Relaxed structures: P63/mmc BN(0001) on P-3c1 Mg4Ta2O9(0001)

4 cells of BN(0001) on 1 of Mg4Ta2O9(0001), with [2-1-10] along [11-20]; the film is strained by +2.6% and +2.6% in the plane and +0.4% along its normal. The learned potential PET-MAD placed the film on the substrate, for up to three pairs of terminations. DFT then relaxed up to 6 Å on each side of the interface, with the rest of the substrate held and the rest of the film rigid, and the same atoms of each slab alone.

The interface (24 B, 12 Mg, 24 N, 27 O and 6 Ta atoms), relaxed in r2SCAN+rVV10:
93
Lattice="5.1353 0 0 -2.5676 4.4473 0 0 0 51.84" pbc="T T F"
Mg 0 2.961 6.539
O 1.677 0.121 6.927
O 4.188 1.387 6.924
O 1.836 2.927 6.927
Ta 2.567 4.443 7.757
Mg 2.567 1.479 8.289
O 0.747 1.298 9.243
O 3.316 3.148 9.245
O 1.068 4.444 9.243
Mg -0.001 2.964 10.112
Ta 0 0 10.738
O -0.748 1.55 11.557
O 1.6 3.025 11.557
O -0.851 4.32 11.557
Mg 2.568 1.482 12.51
Mg 0 2.965 12.961
O 3.419 0.127 13.915
O 0.968 1.423 13.915
O 3.316 2.897 13.915
Ta 0 0 14.724
Mg 2.568 1.482 15.393
O 1.486 0 16.226
O -0.743 1.287 16.226
O 1.825 3.161 16.226
Mg 0 2.965 17.059
Ta 0 0 17.727
O 0.748 1.55 18.537
O -1.6 3.025 18.537
O 0.851 4.32 18.537
Mg 2.568 1.482 19.49
Mg 0 2.965 19.941
O 1.716 0.127 20.895
O 4.167 1.423 20.895
O 1.819 2.897 20.895
Ta 0 0 21.709
Mg 2.567 1.482 22.351
O 0.746 1.301 23.212
O -1.815 3.15 23.211
O 1.066 4.443 23.211
Mg -0.001 2.965 24.188
Ta 5.134 0 24.69
O -0.738 1.507 25.537
O 1.629 3.056 25.537
O -0.896 4.33 25.537
Mg 2.566 1.482 25.973
N 2.556 1.478 28.449
B 1.26 0.727 28.549
B 3.854 0.73 28.55
B 2.554 2.975 28.549
N -0.008 1.477 28.587
B -0.012 2.96 28.558
N -1.298 3.699 28.586
N 1.271 3.705 28.587
N 1.267 0.735 31.831
N 3.834 0.735 31.831
B -0.017 1.476 31.831
B 2.551 1.476 31.834
N -0.017 2.958 31.833
N 2.551 2.958 31.831
B -1.3 3.699 31.831
B 1.267 3.699 31.831
B 1.264 0.735 35.091
B 3.832 0.735 35.091
N -0.019 1.476 35.091
N 2.548 1.476 35.091
B -0.019 2.958 35.091
B 2.548 2.958 35.091
N -1.303 3.699 35.091
N 1.264 3.699 35.091
N 1.264 0.735 38.34
N 3.832 0.735 38.34
B -0.019 1.476 38.34
B 2.548 1.476 38.34
N -0.019 2.958 38.34
N 2.548 2.958 38.34
B -1.303 3.699 38.34
B 1.264 3.699 38.34
B 1.264 0.732 41.735
B 3.832 0.732 41.735
N -0.02 1.473 41.735
N 2.548 1.473 41.735
B -0.02 2.955 41.735
B 2.548 2.955 41.735
N -1.304 3.697 41.735
N 1.264 3.697 41.735
N 1.278 0.736 45.11
N 3.846 0.736 45.11
B -0.006 1.477 45.108
B 2.562 1.477 45.108
N -0.006 2.959 45.11
N 2.562 2.959 45.11
B -1.29 3.7 45.108
B 1.278 3.7 45.108

The strained slab of P63/mmc BN(0001) alone (24 B and 24 N atoms), relaxed in r2SCAN+rVV10:
48
Lattice="5.1353 0 0 -2.5676 4.4473 0 0 0 30.24" pbc="T T F"
B 1.263 0.737 6.726
B 3.83 0.737 6.726
N -0.021 1.478 6.724
N 2.546 1.478 6.724
B -0.021 2.96 6.726
B 2.547 2.96 6.725
N -1.305 3.702 6.724
N 1.263 3.702 6.724
N 1.259 0.734 10.097
N 3.827 0.734 10.097
B -0.025 1.475 10.097
B 2.543 1.475 10.097
N -0.025 2.958 10.097
N 2.542 2.958 10.097
B -1.309 3.699 10.096
B 1.259 3.699 10.098
B 1.249 0.739 13.497
B 3.817 0.739 13.497
N -0.035 1.48 13.497
N 2.533 1.48 13.497
B -0.035 2.963 13.497
B 2.533 2.963 13.497
N -1.319 3.704 13.497
N 1.249 3.704 13.497
N 1.249 0.739 16.745
N 3.817 0.739 16.745
B -0.035 1.48 16.745
B 2.533 1.48 16.745
N -0.035 2.963 16.745
N 2.533 2.963 16.745
B -1.319 3.704 16.745
B 1.249 3.704 16.745
B 1.249 0.736 20.141
B 3.817 0.736 20.141
N -0.035 1.477 20.141
N 2.532 1.477 20.141
B -0.035 2.96 20.141
B 2.533 2.96 20.141
N -1.319 3.701 20.141
N 1.249 3.701 20.141
N 1.262 0.74 23.516
N 3.83 0.74 23.516
B -0.021 1.481 23.514
B 2.546 1.481 23.514
N -0.021 2.964 23.516
N 2.546 2.964 23.516
B -1.305 3.705 23.514
B 1.263 3.705 23.514
